Relaxed structures from a DFT study of the reaction CH3* + H* → CH4(g) (recombinative desorption) at two neighbouring rebonded atoms at a step's foot (Ge-CH3 and Ge-H) on otherwise H-covered Si(001)-2×1 with rebonded SB steps

They can include metastable forms and reference structures, such as a clean host or a free molecule. Learned potentials proposed many of the starting structures, and made any amorphous part.

A slab (Ge2H90Si202), relaxed in r2SCAN+rVV10 with the first 128 atoms held:
294
Lattice="15.3748 0 0 0 30.7495 0 0 0 25" pbc="T T F"
H 1.922 0.789 6
H 5.766 0.789 6
H 9.609 0.789 6
H 13.453 0.789 6
H 1.922 3.055 6
H 5.766 3.055 6
H 9.609 3.055 6
H 13.453 3.055 6
H 1.922 4.633 6
H 5.766 4.633 6
H 9.609 4.633 6
H 13.453 4.633 6
H 1.922 6.899 6
H 5.766 6.899 6
H 9.609 6.899 6
H 13.453 6.899 6
H 1.922 8.476 6
H 5.766 8.476 6
H 9.609 8.476 6
H 13.453 8.476 6
H 1.922 10.742 6
H 5.766 10.742 6
H 9.609 10.742 6
H 13.453 10.742 6
H 1.922 12.32 6
H 5.766 12.32 6
H 9.609 12.32 6
H 13.453 12.32 6
H 1.922 14.586 6
H 5.766 14.586 6
H 9.609 14.586 6
H 13.453 14.586 6
H 1.922 16.164 6
H 5.766 16.164 6
H 9.609 16.164 6
H 13.453 16.164 6
H 1.922 18.43 6
H 5.766 18.43 6
H 9.609 18.43 6
H 13.453 18.43 6
H 1.922 20.007 6
H 5.766 20.007 6
H 9.609 20.007 6
H 13.453 20.007 6
H 1.922 22.273 6
H 5.766 22.273 6
H 9.609 22.273 6
H 13.453 22.273 6
H 1.922 23.851 6
H 5.766 23.851 6
H 9.609 23.851 6
H 13.453 23.851 6
H 1.922 26.117 6
H 5.766 26.117 6
H 9.609 26.117 6
H 13.453 26.117 6
H 1.922 27.695 6
H 5.766 27.695 6
H 9.609 27.695 6
H 13.453 27.695 6
H 1.922 29.961 6
H 5.766 29.961 6
H 9.609 29.961 6
H 13.453 29.961 6
Si 1.922 1.922 6.968
Si 5.766 1.922 6.968
Si 9.609 1.922 6.968
Si 13.453 1.922 6.968
Si 1.922 5.766 6.968
Si 5.766 5.766 6.968
Si 9.609 5.766 6.968
Si 13.453 5.766 6.968
Si 1.922 9.609 6.968
Si 5.766 9.609 6.968
Si 9.609 9.609 6.968
Si 13.453 9.609 6.968
Si 1.922 13.453 6.968
Si 5.766 13.453 6.968
Si 9.609 13.453 6.968
Si 13.453 13.453 6.968
Si 1.922 17.297 6.968
Si 5.766 17.297 6.968
Si 9.609 17.297 6.968
Si 13.453 17.297 6.968
Si 1.922 21.14 6.968
Si 5.766 21.14 6.968
Si 9.609 21.14 6.968
Si 13.453 21.14 6.968
Si 1.922 24.984 6.968
Si 5.766 24.984 6.968
Si 9.609 24.984 6.968
Si 13.453 24.984 6.968
Si 1.922 28.828 6.968
Si 5.766 28.828 6.968
Si 9.609 28.828 6.968
Si 13.453 28.828 6.968
Si 0 1.922 8.327
Si 3.844 1.922 8.327
Si 7.687 1.922 8.327
Si 11.531 1.922 8.327
Si 0 5.766 8.327
Si 3.844 5.766 8.327
Si 7.687 5.766 8.327
Si 11.531 5.766 8.327
Si 0 9.609 8.327
Si 3.844 9.609 8.327
Si 7.687 9.609 8.327
Si 11.531 9.609 8.327
Si 0 13.453 8.327
Si 3.844 13.453 8.327
Si 7.687 13.453 8.327
Si 11.531 13.453 8.327
Si 0 17.297 8.327
Si 3.844 17.297 8.327
Si 7.687 17.297 8.327
Si 11.531 17.297 8.327
Si 0 21.14 8.327
Si 3.844 21.14 8.327
Si 7.687 21.14 8.327
Si 11.531 21.14 8.327
Si 0 24.984 8.327
Si 3.844 24.984 8.327
Si 7.687 24.984 8.327
Si 11.531 24.984 8.327
Si 0 28.828 8.327
Si 3.844 28.828 8.327
Si 7.687 28.828 8.327
Si 11.531 28.828 8.327
Si 0.001 3.843 9.63
Si 3.844 3.844 9.629
Si 7.685 3.843 9.628
Si 11.53 3.843 9.63
Si 3.881 11.529 9.617
Si 7.669 11.52 9.634
Si 11.532 11.526 9.623
Si 15.367 11.525 9.615
Si 3.863 26.911 9.615
Si 7.668 26.911 9.615
Si 11.551 26.911 9.615
Si 15.355 26.911 9.616
Si 3.873 15.381 9.668
Si 7.657 15.383 9.67
Si 11.553 15.381 9.669
Si 15.355 15.383 9.667
Si 3.876 19.219 9.709
Si 7.652 19.22 9.709
Si 11.564 19.22 9.71
Si 15.343 19.219 9.711
Si 3.868 23.057 9.668
Si 7.662 23.057 9.668
Si 11.556 23.057 9.668
Si 15.35 23.057 9.669
Si 0.01 7.712 9.784
Si 3.849 7.715 9.792
Si 7.67 7.712 9.79
Si 11.526 7.715 9.788
Si 3.846 30.719 9.794
Si 7.685 30.719 9.794
Si 11.533 30.719 9.795
Si 15.373 30.719 9.795
Si 1.923 3.843 10.944
Si 5.764 3.846 10.945
Si 9.607 3.838 10.942
Si 13.453 3.838 10.942
Si 1.934 11.498 10.866
Si 9.614 11.5 10.928
Si 13.445 11.598 10.947
Si 1.922 26.94 10.869
Si 9.609 26.942 10.868
Si 5.773 11.569 10.981
Si 1.926 15.382 10.952
Si 9.605 15.39 10.953
Si 1.923 19.22 11.006
Si 9.608 19.226 11.002
Si 1.922 23.057 10.953
Si 9.609 23.061 10.95
Si 5.765 26.859 10.957
Si 13.453 26.859 10.957
Si 5.765 15.42 11.08
Si 13.456 15.445 11.064
Si 5.765 23.012 11.072
Si 13.453 23.012 11.072
Si 9.599 7.741 11.218
Si 13.46 7.747 11.213
Si 1.924 7.756 11.231
Si 5.764 19.221 11.172
Si 13.453 19.225 11.173
Si 1.922 30.679 11.234
Si 5.765 30.66 11.245
Si 9.609 30.679 11.234
Si 13.453 30.659 11.245
Si 5.756 7.796 11.252
Si 1.936 13.394 12.158
Si 9.562 13.422 12.191
Si 1.922 25.044 12.161
Si 9.609 25.047 12.16
Si 13.47 13.492 12.333
Si 1.924 17.27 12.303
Si 9.602 17.282 12.302
Si 1.922 21.169 12.304
Si 9.608 21.176 12.302
Si 5.765 24.969 12.337
Si 13.453 24.969 12.338
Si 1.923 2.01 12.428
Si 5.765 2.004 12.425
Si 9.607 2.008 12.429
Si 13.453 2.002 12.427
Si 1.924 5.677 12.427
Si 5.763 5.692 12.418
Si 9.603 5.671 12.422
Si 13.455 5.675 12.426
Si 5.79 13.467 12.353
Si 1.93 9.847 12.52
Si 13.513 9.835 12.514
Si 1.922 28.589 12.525
Si 9.609 28.59 12.524
Si 9.413 9.775 12.563
Si 5.808 9.878 12.579
Si 5.765 17.276 12.552
Si 13.455 17.282 12.558
Si 5.765 21.168 12.554
Si 13.453 21.17 12.556
Si 5.765 28.56 12.558
Si 13.453 28.559 12.559
Ge 11.446 10.71 13.39
Si 11.465 13.258 13.543
Si -0.001 2.637 13.641
Si 3.846 2.64 13.641
Si 7.683 2.64 13.641
Si 11.531 2.639 13.639
Si 0.002 5.047 13.641
Si 3.848 5.051 13.639
Si 7.679 5.052 13.639
Si 11.528 5.051 13.636
Si 0.074 13.145 13.563
Si 3.794 13.123 13.565
Si 7.743 13.129 13.633
Si 0.063 25.304 13.567
Si 3.781 25.304 13.567
Si 7.749 25.31 13.566
Si 11.469 25.309 13.566
Si 3.835 10.616 13.722
Si 0.037 10.65 13.725
Si 0.024 27.803 13.736
Si 3.82 27.803 13.736
Si 7.711 27.806 13.735
Si 11.507 27.806 13.735
Si 0.119 17.184 13.804
Si 3.731 17.18 13.803
Si 7.799 17.208 13.805
Si 11.412 17.213 13.799
Si 0.116 21.259 13.804
Si 3.729 21.257 13.803
Si 7.802 21.271 13.801
Si 11.415 21.271 13.801
Ge 7.651 10.497 14.153
Si 0.721 15.073 14.902
Si 3.141 15.061 14.895
Si 8.369 15.103 14.9
Si 10.788 15.135 14.927
Si 0.712 23.371 14.901
Si 3.133 23.371 14.9
Si 8.398 23.381 14.9
Si 10.818 23.38 14.901
H -0.001 2.112 15.039
H 3.844 2.113 15.039
H 7.685 2.114 15.039
H 11.531 2.119 15.039
H 3.845 5.577 15.037
H 7.687 5.58 15.035
H 11.529 5.578 15.033
H 15.372 5.576 15.038
Si 0.717 19.221 14.981
Si 3.131 19.219 14.979
Si 8.397 19.241 14.979
Si 10.811 19.243 14.982
H 0.011 10.144 15.129
H 3.794 10.138 15.137
H 0.04 28.295 15.146
H 3.804 28.295 15.146
H 7.727 28.297 15.145
H 11.491 28.297 15.145
H 0.23 15.066 16.313
H 3.619 15.068 16.311
H 7.904 15.13 16.32
H 11.306 15.108 16.327
H 0.228 23.37 16.314
H 3.617 23.37 16.314
H 7.912 23.377 16.312
H 11.305 23.376 16.313
H 0.222 19.22 16.39
H 3.624 19.22 16.39
H 7.904 19.238 16.389
H 11.311 19.235 16.39

A slab (CGe2H96Si202), relaxed in r2SCAN+rVV10 with the first 128 atoms held:
301
Lattice="15.3748 0 0 0 30.7495 0 0 0 25" pbc="T T F"
H 1.922 0.789 6
H 5.766 0.789 6
H 9.609 0.789 6
H 13.453 0.789 6
H 1.922 3.055 6
H 5.766 3.055 6
H 9.609 3.055 6
H 13.453 3.055 6
H 1.922 4.633 6
H 5.766 4.633 6
H 9.609 4.633 6
H 13.453 4.633 6
H 1.922 6.899 6
H 5.766 6.899 6
H 9.609 6.899 6
H 13.453 6.899 6
H 1.922 8.476 6
H 5.766 8.476 6
H 9.609 8.476 6
H 13.453 8.476 6
H 1.922 10.742 6
H 5.766 10.742 6
H 9.609 10.742 6
H 13.453 10.742 6
H 1.922 12.32 6
H 5.766 12.32 6
H 9.609 12.32 6
H 13.453 12.32 6
H 1.922 14.586 6
H 5.766 14.586 6
H 9.609 14.586 6
H 13.453 14.586 6
H 1.922 16.164 6
H 5.766 16.164 6
H 9.609 16.164 6
H 13.453 16.164 6
H 1.922 18.43 6
H 5.766 18.43 6
H 9.609 18.43 6
H 13.453 18.43 6
H 1.922 20.007 6
H 5.766 20.007 6
H 9.609 20.007 6
H 13.453 20.007 6
H 1.922 22.273 6
H 5.766 22.273 6
H 9.609 22.273 6
H 13.453 22.273 6
H 1.922 23.851 6
H 5.766 23.851 6
H 9.609 23.851 6
H 13.453 23.851 6
H 1.922 26.117 6
H 5.766 26.117 6
H 9.609 26.117 6
H 13.453 26.117 6
H 1.922 27.695 6
H 5.766 27.695 6
H 9.609 27.695 6
H 13.453 27.695 6
H 1.922 29.961 6
H 5.766 29.961 6
H 9.609 29.961 6
H 13.453 29.961 6
Si 1.922 1.922 6.968
Si 5.766 1.922 6.968
Si 9.609 1.922 6.968
Si 13.453 1.922 6.968
Si 1.922 5.766 6.968
Si 5.766 5.766 6.968
Si 9.609 5.766 6.968
Si 13.453 5.766 6.968
Si 1.922 9.609 6.968
Si 5.766 9.609 6.968
Si 9.609 9.609 6.968
Si 13.453 9.609 6.968
Si 1.922 13.453 6.968
Si 5.766 13.453 6.968
Si 9.609 13.453 6.968
Si 13.453 13.453 6.968
Si 1.922 17.297 6.968
Si 5.766 17.297 6.968
Si 9.609 17.297 6.968
Si 13.453 17.297 6.968
Si 1.922 21.14 6.968
Si 5.766 21.14 6.968
Si 9.609 21.14 6.968
Si 13.453 21.14 6.968
Si 1.922 24.984 6.968
Si 5.766 24.984 6.968
Si 9.609 24.984 6.968
Si 13.453 24.984 6.968
Si 1.922 28.828 6.968
Si 5.766 28.828 6.968
Si 9.609 28.828 6.968
Si 13.453 28.828 6.968
Si 0 1.922 8.327
Si 3.844 1.922 8.327
Si 7.687 1.922 8.327
Si 11.531 1.922 8.327
Si 0 5.766 8.327
Si 3.844 5.766 8.327
Si 7.687 5.766 8.327
Si 11.531 5.766 8.327
Si 0 9.609 8.327
Si 3.844 9.609 8.327
Si 7.687 9.609 8.327
Si 11.531 9.609 8.327
Si 0 13.453 8.327
Si 3.844 13.453 8.327
Si 7.687 13.453 8.327
Si 11.531 13.453 8.327
Si 0 17.297 8.327
Si 3.844 17.297 8.327
Si 7.687 17.297 8.327
Si 11.531 17.297 8.327
Si 0 21.14 8.327
Si 3.844 21.14 8.327
Si 7.687 21.14 8.327
Si 11.531 21.14 8.327
Si 0 24.984 8.327
Si 3.844 24.984 8.327
Si 7.687 24.984 8.327
Si 11.531 24.984 8.327
Si 0 28.828 8.327
Si 3.844 28.828 8.327
Si 7.687 28.828 8.327
Si 11.531 28.828 8.327
Si 0 3.843 9.63
Si 3.843 3.843 9.63
Si 7.687 3.843 9.63
Si 11.531 3.843 9.63
Si 3.864 11.528 9.615
Si 7.669 11.526 9.619
Si 11.549 11.526 9.619
Si 15.355 11.528 9.615
Si 3.863 26.911 9.615
Si 7.668 26.911 9.615
Si 11.551 26.911 9.615
Si 15.355 26.911 9.615
Si 3.868 15.381 9.669
Si 7.663 15.38 9.67
Si 11.555 15.38 9.67
Si 15.35 15.381 9.668
Si 3.876 19.219 9.71
Si 7.654 19.219 9.71
Si 11.564 19.219 9.71
Si 15.342 19.219 9.71
Si 3.868 23.057 9.669
Si 7.662 23.057 9.668
Si 11.556 23.057 9.668
Si 15.35 23.057 9.668
Si 0 7.716 9.792
Si 3.843 7.716 9.791
Si 7.683 7.717 9.794
Si 11.535 7.717 9.793
Si 3.846 30.719 9.794
Si 7.685 30.719 9.794
Si 11.533 30.719 9.794
Si 15.373 30.719 9.794
Si 1.922 3.843 10.944
Si 5.765 3.842 10.944
Si 9.609 3.841 10.944
Si 13.453 3.842 10.944
Si 1.922 11.498 10.867
Si 9.609 11.495 10.879
Si 1.922 26.94 10.869
Si 9.609 26.94 10.868
Si 5.765 11.579 10.96
Si 13.454 11.579 10.96
Si 1.922 15.381 10.953
Si 9.609 15.379 10.956
Si 1.922 19.219 11.006
Si 9.609 19.22 11.005
Si 1.922 23.056 10.953
Si 9.609 23.057 10.952
Si 5.765 26.857 10.957
Si 13.453 26.857 10.957
Si 5.765 15.428 11.073
Si 13.454 15.428 11.073
Si 5.765 23.01 11.072
Si 13.453 23.01 11.072
Si 9.609 7.749 11.23
Si 1.922 7.756 11.233
Si 5.76 7.772 11.242
Si 13.458 7.772 11.242
Si 5.765 19.219 11.174
Si 13.453 19.22 11.173
Si 1.922 30.679 11.234
Si 5.765 30.658 11.245
Si 9.609 30.678 11.234
Si 13.453 30.659 11.245
Si 1.922 13.394 12.16
Si 9.608 13.395 12.172
Si 1.922 25.043 12.161
Si 9.609 25.044 12.161
Si 5.765 13.472 12.342
Si 13.454 13.472 12.341
Si 1.922 17.27 12.304
Si 9.609 17.271 12.303
Si 1.922 21.168 12.304
Si 9.609 21.17 12.303
Si 5.765 24.967 12.338
Si 13.453 24.967 12.338
Si 1.922 2.009 12.428
Si 5.765 2.002 12.426
Si 9.609 2.008 12.429
Si 13.453 2.002 12.426
Si 1.922 5.676 12.429
Si 5.765 5.681 12.426
Si 9.609 5.673 12.428
Si 13.454 5.681 12.426
Si 1.922 9.848 12.522
Si 9.609 9.833 12.516
Si 5.733 9.87 12.549
Si 1.922 28.588 12.525
Si 9.609 28.588 12.525
Si 13.485 9.87 12.55
Si 5.766 17.274 12.556
Si 13.453 17.274 12.555
Si 5.765 21.166 12.555
Si 13.453 21.166 12.555
Si 5.765 28.558 12.559
Si 13.453 28.558 12.559
Si -0.001 2.637 13.642
Si 3.845 2.637 13.642
Si 7.686 2.637 13.642
Si 11.533 2.637 13.642
Si -0.001 5.047 13.642
Si 3.845 5.047 13.642
Si 7.685 5.048 13.641
Si 11.533 5.048 13.641
Si 0.064 13.133 13.568
Si 3.78 13.134 13.568
Si 7.747 13.163 13.578
Si 11.472 13.164 13.576
Si 0.062 25.303 13.567
Si 3.781 25.303 13.567
Si 7.75 25.305 13.566
Si 11.469 25.305 13.566
Si 0.035 10.634 13.736
Si 3.809 10.634 13.736
Si 0.024 27.802 13.736
Si 3.82 27.802 13.736
Si 7.711 27.803 13.736
Si 11.507 27.803 13.736
Ge 7.696 10.621 13.772
Ge 11.522 10.621 13.773
Si 0.115 17.181 13.803
Si 3.728 17.182 13.803
Si 7.803 17.191 13.804
Si 11.415 17.192 13.804
Si 0.115 21.257 13.803
Si 3.728 21.257 13.803
Si 7.803 21.262 13.803
Si 11.416 21.262 13.802
Si 0.711 15.068 14.9
Si 3.13 15.069 14.9
Si 8.399 15.089 14.912
Si 10.82 15.09 14.912
Si 0.712 23.37 14.9
Si 3.132 23.37 14.9
Si 8.399 23.373 14.9
Si 10.819 23.373 14.9
H 0 2.11 15.039
H 3.844 2.11 15.039
H 7.686 2.111 15.039
H 11.532 2.111 15.039
H -0.001 5.574 15.04
H 3.845 5.574 15.04
H 7.687 5.574 15.039
H 11.532 5.575 15.039
Si 0.714 19.219 14.98
Si 3.129 19.219 14.98
Si 8.402 19.227 14.98
Si 10.817 19.228 14.98
H 0.048 10.139 15.144
H 3.799 10.141 15.145
H 0.04 28.293 15.146
H 3.804 28.293 15.146
H 7.727 28.294 15.145
H 11.491 28.294 15.145
H 7.711 10.103 15.22
H 11.506 10.109 15.223
H 9.881 12.221 16.275
H 0.227 15.069 16.313
H 3.611 15.072 16.315
H 7.91 15.093 16.324
H 11.311 15.093 16.323
H 0.227 23.369 16.314
H 3.616 23.369 16.314
H 7.914 23.372 16.313
H 11.304 23.372 16.313
H 0.221 19.219 16.39
H 3.622 19.219 16.39
H 7.908 19.225 16.39
H 11.311 19.226 16.39
H 8.309 12.269 17.102
C 9.381 12.145 17.24
H 9.581 11.164 17.666
H 9.758 12.919 17.905

A slab (CGe2H94Si202), relaxed in r2SCAN+rVV10 with the first 128 atoms held:
299
Lattice="15.3748 0 0 0 30.7495 0 0 0 25" pbc="T T F"
H 1.922 0.789 6
H 5.766 0.789 6
H 9.609 0.789 6
H 13.453 0.789 6
H 1.922 3.055 6
H 5.766 3.055 6
H 9.609 3.055 6
H 13.453 3.055 6
H 1.922 4.633 6
H 5.766 4.633 6
H 9.609 4.633 6
H 13.453 4.633 6
H 1.922 6.899 6
H 5.766 6.899 6
H 9.609 6.899 6
H 13.453 6.899 6
H 1.922 8.476 6
H 5.766 8.476 6
H 9.609 8.476 6
H 13.453 8.476 6
H 1.922 10.742 6
H 5.766 10.742 6
H 9.609 10.742 6
H 13.453 10.742 6
H 1.922 12.32 6
H 5.766 12.32 6
H 9.609 12.32 6
H 13.453 12.32 6
H 1.922 14.586 6
H 5.766 14.586 6
H 9.609 14.586 6
H 13.453 14.586 6
H 1.922 16.164 6
H 5.766 16.164 6
H 9.609 16.164 6
H 13.453 16.164 6
H 1.922 18.43 6
H 5.766 18.43 6
H 9.609 18.43 6
H 13.453 18.43 6
H 1.922 20.007 6
H 5.766 20.007 6
H 9.609 20.007 6
H 13.453 20.007 6
H 1.922 22.273 6
H 5.766 22.273 6
H 9.609 22.273 6
H 13.453 22.273 6
H 1.922 23.851 6
H 5.766 23.851 6
H 9.609 23.851 6
H 13.453 23.851 6
H 1.922 26.117 6
H 5.766 26.117 6
H 9.609 26.117 6
H 13.453 26.117 6
H 1.922 27.695 6
H 5.766 27.695 6
H 9.609 27.695 6
H 13.453 27.695 6
H 1.922 29.961 6
H 5.766 29.961 6
H 9.609 29.961 6
H 13.453 29.961 6
Si 1.922 1.922 6.968
Si 5.766 1.922 6.968
Si 9.609 1.922 6.968
Si 13.453 1.922 6.968
Si 1.922 5.766 6.968
Si 5.766 5.766 6.968
Si 9.609 5.766 6.968
Si 13.453 5.766 6.968
Si 1.922 9.609 6.968
Si 5.766 9.609 6.968
Si 9.609 9.609 6.968
Si 13.453 9.609 6.968
Si 1.922 13.453 6.968
Si 5.766 13.453 6.968
Si 9.609 13.453 6.968
Si 13.453 13.453 6.968
Si 1.922 17.297 6.968
Si 5.766 17.297 6.968
Si 9.609 17.297 6.968
Si 13.453 17.297 6.968
Si 1.922 21.14 6.968
Si 5.766 21.14 6.968
Si 9.609 21.14 6.968
Si 13.453 21.14 6.968
Si 1.922 24.984 6.968
Si 5.766 24.984 6.968
Si 9.609 24.984 6.968
Si 13.453 24.984 6.968
Si 1.922 28.828 6.968
Si 5.766 28.828 6.968
Si 9.609 28.828 6.968
Si 13.453 28.828 6.968
Si 0 1.922 8.327
Si 3.844 1.922 8.327
Si 7.687 1.922 8.327
Si 11.531 1.922 8.327
Si 0 5.766 8.327
Si 3.844 5.766 8.327
Si 7.687 5.766 8.327
Si 11.531 5.766 8.327
Si 0 9.609 8.327
Si 3.844 9.609 8.327
Si 7.687 9.609 8.327
Si 11.531 9.609 8.327
Si 0 13.453 8.327
Si 3.844 13.453 8.327
Si 7.687 13.453 8.327
Si 11.531 13.453 8.327
Si 0 17.297 8.327
Si 3.844 17.297 8.327
Si 7.687 17.297 8.327
Si 11.531 17.297 8.327
Si 0 21.14 8.327
Si 3.844 21.14 8.327
Si 7.687 21.14 8.327
Si 11.531 21.14 8.327
Si 0 24.984 8.327
Si 3.844 24.984 8.327
Si 7.687 24.984 8.327
Si 11.531 24.984 8.327
Si 0 28.828 8.327
Si 3.844 28.828 8.327
Si 7.687 28.828 8.327
Si 11.531 28.828 8.327
Si 0.001 3.843 9.63
Si 3.844 3.844 9.629
Si 7.685 3.843 9.628
Si 11.53 3.843 9.63
Si 3.881 11.529 9.616
Si 7.67 11.52 9.635
Si 11.532 11.527 9.623
Si 15.369 11.525 9.614
Si 3.863 26.911 9.615
Si 7.668 26.911 9.615
Si 11.551 26.911 9.615
Si 15.355 26.911 9.616
Si 3.873 15.381 9.668
Si 7.657 15.383 9.67
Si 11.553 15.381 9.669
Si 15.356 15.383 9.667
Si 3.877 19.219 9.71
Si 7.652 19.22 9.709
Si 11.564 19.22 9.71
Si 15.343 19.219 9.711
Si 3.868 23.057 9.668
Si 7.662 23.057 9.668
Si 11.556 23.057 9.668
Si 15.35 23.057 9.669
Si 0.009 7.712 9.783
Si 3.848 7.715 9.791
Si 7.669 7.712 9.789
Si 11.525 7.715 9.788
Si 3.846 30.719 9.794
Si 7.685 30.719 9.794
Si 11.533 30.719 9.795
Si 15.373 30.719 9.795
Si 1.923 3.843 10.944
Si 5.764 3.845 10.945
Si 9.607 3.838 10.941
Si 13.453 3.838 10.942
Si 1.935 11.498 10.866
Si 9.616 11.501 10.931
Si 13.447 11.599 10.944
Si 1.922 26.94 10.869
Si 9.609 26.942 10.868
Si 5.773 11.57 10.979
Si 1.927 15.382 10.952
Si 9.605 15.392 10.953
Si 1.923 19.219 11.006
Si 9.608 19.227 11.002
Si 1.922 23.057 10.953
Si 9.609 23.061 10.95
Si 5.765 26.859 10.957
Si 13.453 26.859 10.957
Si 5.765 15.42 11.08
Si 13.456 15.447 11.063
Si 5.765 23.012 11.072
Si 13.453 23.012 11.072
Si 9.598 7.741 11.219
Si 13.459 7.748 11.213
Si 1.923 7.756 11.231
Si 5.754 7.794 11.249
Si 5.764 19.221 11.173
Si 13.454 19.225 11.173
Si 1.922 30.679 11.234
Si 5.765 30.66 11.244
Si 9.609 30.679 11.234
Si 13.453 30.659 11.245
Si 1.936 13.394 12.158
Si 9.561 13.425 12.193
Si 1.922 25.044 12.161
Si 9.609 25.047 12.16
Si 13.472 13.493 12.33
Si 1.925 17.27 12.304
Si 9.603 17.283 12.303
Si 1.922 21.169 12.304
Si 9.608 21.176 12.302
Si 5.765 24.969 12.337
Si 13.453 24.969 12.338
Si 1.922 2.01 12.428
Si 5.764 2.004 12.425
Si 9.607 2.008 12.429
Si 13.452 2.002 12.427
Si 1.923 5.677 12.427
Si 5.763 5.691 12.419
Si 9.602 5.67 12.423
Si 13.455 5.676 12.426
Si 5.789 13.468 12.352
Si 1.927 9.847 12.52
Si 13.51 9.836 12.511
Si 1.922 28.589 12.525
Si 9.609 28.59 12.524
Si 9.411 9.774 12.567
Si 5.801 9.876 12.573
Si 5.766 17.276 12.553
Si 13.455 17.283 12.558
Si 5.765 21.168 12.554
Si 13.454 21.17 12.556
Si 5.765 28.56 12.558
Si 13.453 28.559 12.559
Ge 11.445 10.708 13.397
Si 11.468 13.261 13.538
Si -0.001 2.637 13.641
Si 3.845 2.64 13.641
Si 7.683 2.64 13.641
Si 11.531 2.64 13.64
Si 0.001 5.048 13.641
Si 3.848 5.051 13.64
Si 7.679 5.051 13.639
Si 11.528 5.052 13.636
Si 0.073 13.144 13.563
Si 3.793 13.122 13.565
Si 7.741 13.131 13.633
Si 0.063 25.305 13.567
Si 3.781 25.304 13.567
Si 7.749 25.31 13.566
Si 11.469 25.309 13.566
Si 3.833 10.615 13.721
Si 0.035 10.65 13.724
Si 0.024 27.803 13.736
Si 3.82 27.803 13.736
Si 7.711 27.806 13.735
Si 11.507 27.806 13.735
Si 0.119 17.184 13.804
Si 3.731 17.18 13.803
Si 7.8 17.207 13.807
Si 11.412 17.214 13.799
Si 0.116 21.259 13.804
Si 3.729 21.257 13.803
Si 7.802 21.271 13.801
Si 11.415 21.271 13.801
Ge 7.642 10.503 14.138
Si 0.72 15.073 14.902
Si 3.141 15.061 14.895
Si 8.372 15.102 14.904
Si 10.792 15.135 14.927
Si 0.712 23.372 14.901
Si 3.133 23.371 14.9
Si 8.398 23.381 14.9
Si 10.818 23.381 14.901
H -0.001 2.112 15.039
H 3.844 2.113 15.039
H 7.685 2.113 15.039
H 11.531 2.12 15.039
H 3.844 5.577 15.037
H 7.687 5.579 15.036
H 11.529 5.581 15.033
H 15.372 5.576 15.038
Si 0.717 19.222 14.981
Si 3.131 19.219 14.98
Si 8.398 19.241 14.98
Si 10.812 19.244 14.982
H 0.009 10.143 15.127
H 3.795 10.136 15.136
H 0.04 28.295 15.146
H 3.804 28.295 15.146
H 7.727 28.297 15.145
H 11.491 28.297 15.145
H 10.029 12.202 16.244
H 0.23 15.066 16.313
H 3.618 15.068 16.311
H 7.906 15.13 16.324
H 11.315 15.108 16.325
H 0.228 23.371 16.314
H 3.617 23.37 16.314
H 7.912 23.377 16.313
H 11.305 23.377 16.313
H 0.222 19.22 16.391
H 3.624 19.22 16.39
H 7.905 19.239 16.39
H 11.311 19.235 16.39
H 8.474 12.295 17.093
C 9.539 12.112 17.214
H 9.691 11.105 17.599
H 9.964 12.839 17.903
